Relaxed structures: Pnma Sn2S3(001) on R-3m Bi2Te3(0001)

2 cells of Sn2S3(001) on 4 of Bi2Te3(0001), with [010] along [10-10]; the film is strained by +1.3% and −1.9% in the plane and +0.5% along its normal. The learned potential PET-MAD placed the film on the substrate, for up to three pairs of terminations. DFT then relaxed up to 6 Å on each side of the interface, with the rest of the substrate held and the rest of the film rigid, and the same atoms of each slab alone.

The interface (24 Bi, 48 S, 32 Sn and 36 Te atoms), relaxed in r2SCAN+rVV10:
140
Lattice="0 7.6092 0 -8.7864 0 0 0 0 71.68" pbc="T T F"
Te -8.779 0.005 6.562
Te -4.386 0.005 6.562
Te -6.583 3.81 6.562
Te -2.189 3.81 6.562
Bi -6.583 1.273 8.269
Bi -2.19 1.273 8.269
Bi -8.78 5.078 8.269
Bi -4.386 5.078 8.269
Te -8.783 2.54 10.333
Te -4.39 2.54 10.333
Te -6.586 6.345 10.333
Te -2.193 6.345 10.333
Bi -4.393 0 12.369
Bi 0 0 12.369
Bi -6.59 3.805 12.369
Bi -2.197 3.805 12.369
Te -6.59 1.268 14.088
Te -2.197 1.268 14.088
Te -4.393 5.073 14.088
Te 0 5.073 14.088
Te -4.393 2.536 17.101
Te 0 2.536 17.101
Te -6.59 6.341 17.101
Te -2.197 6.341 17.101
Bi -4.393 0 18.82
Bi 0 0 18.82
Bi -6.59 3.805 18.82
Bi -2.197 3.805 18.82
Te -6.59 1.268 20.858
Te -2.197 1.268 20.858
Te -4.393 5.073 20.858
Te 0 5.073 20.858
Bi -4.393 2.536 22.896
Bi 0 2.536 22.896
Bi -6.59 6.341 22.896
Bi -2.197 6.341 22.896
Te -4.393 0 24.615
Te 0 0 24.615
Te -6.59 3.805 24.615
Te -2.197 3.805 24.615
Te -6.59 1.268 27.628
Te -2.197 1.268 27.628
Te -4.393 5.073 27.628
Te 0 5.073 27.628
Bi -4.393 2.536 29.347
Bi 0 2.536 29.347
Bi -6.59 6.341 29.347
Bi -2.197 6.341 29.347
Te -8.783 0.009 31.393
Te -6.604 3.793 31.388
Te -2.209 3.813 31.394
Te -4.38 7.593 31.39
Bi -2.23 1.238 33.433
Bi -6.56 1.264 33.432
Bi -4.394 5.035 33.443
Bi -0.006 5.091 33.417
Te -8.751 2.53 35.077
Te -2.24 6.327 35.119
Te -4.384 2.518 35.188
Te -6.605 6.334 35.166
S -1.06 0.619 37.946
S -1.067 4.415 37.945
Sn -8.157 2.519 38.62
Sn -8.156 6.32 38.667
S -3.895 2.518 39.375
S -3.895 6.324 39.37
Sn -2.275 0.618 40.13
Sn -2.277 4.419 40.131
S -6.655 0.615 40.866
S -0.705 2.518 40.939
S -6.654 4.419 40.866
S -0.716 6.322 40.955
Sn -5.086 2.517 41.636
Sn -5.086 6.322 41.632
S -3.469 0.614 42.402
S -3.47 4.419 42.403
Sn -7.93 0.626 43.265
Sn -7.93 4.43 43.265
S -6.202 2.514 43.885
S -6.202 6.318 43.885
S -1.821 2.51 44.99
S -1.821 6.314 44.99
Sn -3.545 0.626 45.619
Sn -3.545 4.431 45.619
S -7.882 0.608 46.48
S -7.882 4.412 46.48
Sn -0.72 2.519 47.244
Sn -0.72 6.324 47.244
S -5.085 2.504 47.942
S -5.085 6.309 47.942
S -2.265 0.614 48.033
S -2.265 4.419 48.033
Sn -6.633 0.602 48.723
Sn -6.633 4.407 48.723
S -8.253 2.514 49.49
S -8.253 6.319 49.49
Sn -3.806 2.497 50.357
Sn -3.806 6.302 50.357
S -5.533 0.608 50.977
S -5.533 4.413 50.977
S -1.13 0.611 52.075
S -1.13 4.416 52.075
Sn -8.194 2.497 52.703
Sn -8.194 6.302 52.703
S -3.849 2.511 53.563
S -3.849 6.316 53.563
Sn -2.229 0.601 54.332
Sn -2.229 4.406 54.332
S -6.647 0.616 55.026
S -6.647 4.42 55.026
S -0.684 2.504 55.119
S -0.684 6.309 55.119
Sn -5.101 2.519 55.809
Sn -5.101 6.324 55.809
S -3.479 0.607 56.578
S -3.479 4.411 56.578
Sn -7.93 0.626 57.441
Sn -7.93 4.43 57.441
S -6.202 2.514 58.061
S -6.202 6.318 58.061
S -1.821 2.51 59.166
S -1.821 6.314 59.166
Sn -3.545 0.626 59.795
Sn -3.545 4.431 59.795
S -7.854 0.61 60.657
S -7.854 4.415 60.657
Sn -0.69 2.514 61.41
Sn -0.69 6.318 61.41
S -2.256 0.612 62.166
S -5.111 2.513 62.151
S -2.256 4.416 62.166
S -5.111 6.317 62.151
Sn -6.7 0.61 62.953
Sn -6.7 4.415 62.953
S -8.315 2.512 63.682
S -8.315 6.317 63.682
Sn -3.813 2.511 64.431
Sn -3.813 6.315 64.431
S -5.492 0.609 65.144
S -5.492 4.413 65.144

The strained slab of Pnma Sn2S3(001) alone (48 S and 32 Sn atoms), relaxed in r2SCAN+rVV10:
80
Lattice="0 7.6092 0 -8.7864 0 0 0 0 40.32" pbc="T T F"
S -1.103 0.616 6.533
S -1.102 4.42 6.533
Sn -8.213 2.518 7.253
Sn -8.213 6.323 7.253
S -3.925 2.519 8.002
S -3.926 6.323 8.001
Sn -2.307 0.616 8.727
Sn -2.306 4.421 8.726
S -6.669 0.616 9.504
S -0.727 2.518 9.538
S -6.667 4.42 9.505
S -0.727 6.323 9.538
Sn -5.099 2.517 10.27
Sn -5.099 6.323 10.27
S -3.472 0.615 11.024
S -3.474 4.42 11.023
Sn -7.941 0.626 11.9
Sn -7.941 4.431 11.9
S -6.213 2.514 12.52
S -6.213 6.319 12.52
S -1.832 2.51 13.625
S -1.832 6.315 13.625
Sn -3.556 0.627 14.254
Sn -3.556 4.431 14.254
S -7.893 0.608 15.114
S -7.893 4.413 15.114
Sn -0.731 2.52 15.879
Sn -0.731 6.324 15.879
S -5.096 2.505 16.577
S -5.096 6.309 16.577
S -2.276 0.615 16.668
S -2.276 4.42 16.668
Sn -6.644 0.603 17.358
Sn -6.644 4.408 17.358
S -8.264 2.515 18.125
S -8.264 6.319 18.125
Sn -3.817 2.498 18.992
Sn -3.817 6.302 18.992
S -5.544 0.609 19.612
S -5.544 4.413 19.612
S -1.141 0.612 20.71
S -1.141 4.416 20.71
Sn -8.205 2.498 21.338
Sn -8.205 6.303 21.338
S -3.86 2.512 22.197
S -3.86 6.316 22.197
Sn -2.24 0.602 22.967
Sn -2.24 4.406 22.967
S -6.658 0.616 23.661
S -6.658 4.421 23.661
S -0.695 2.505 23.753
S -0.695 6.309 23.753
Sn -5.112 2.52 24.444
Sn -5.112 6.324 24.444
S -3.49 0.607 25.212
S -3.49 4.412 25.212
Sn -7.941 0.626 26.076
Sn -7.941 4.431 26.076
S -6.213 2.514 26.696
S -6.213 6.319 26.696
S -1.832 2.51 27.801
S -1.832 6.315 27.801
Sn -3.556 0.627 28.43
Sn -3.556 4.431 28.43
S -7.865 0.611 29.292
S -7.865 4.415 29.292
Sn -0.701 2.514 30.045
Sn -0.701 6.319 30.045
S -2.267 0.612 30.801
S -5.122 2.514 30.786
S -2.267 4.417 30.801
S -5.122 6.318 30.786
Sn -6.711 0.611 31.587
Sn -6.711 4.415 31.587
S -8.326 2.513 32.317
S -8.326 6.317 32.317
Sn -3.824 2.511 33.066
Sn -3.824 6.316 33.066
S -5.503 0.609 33.779
S -5.503 4.414 33.779
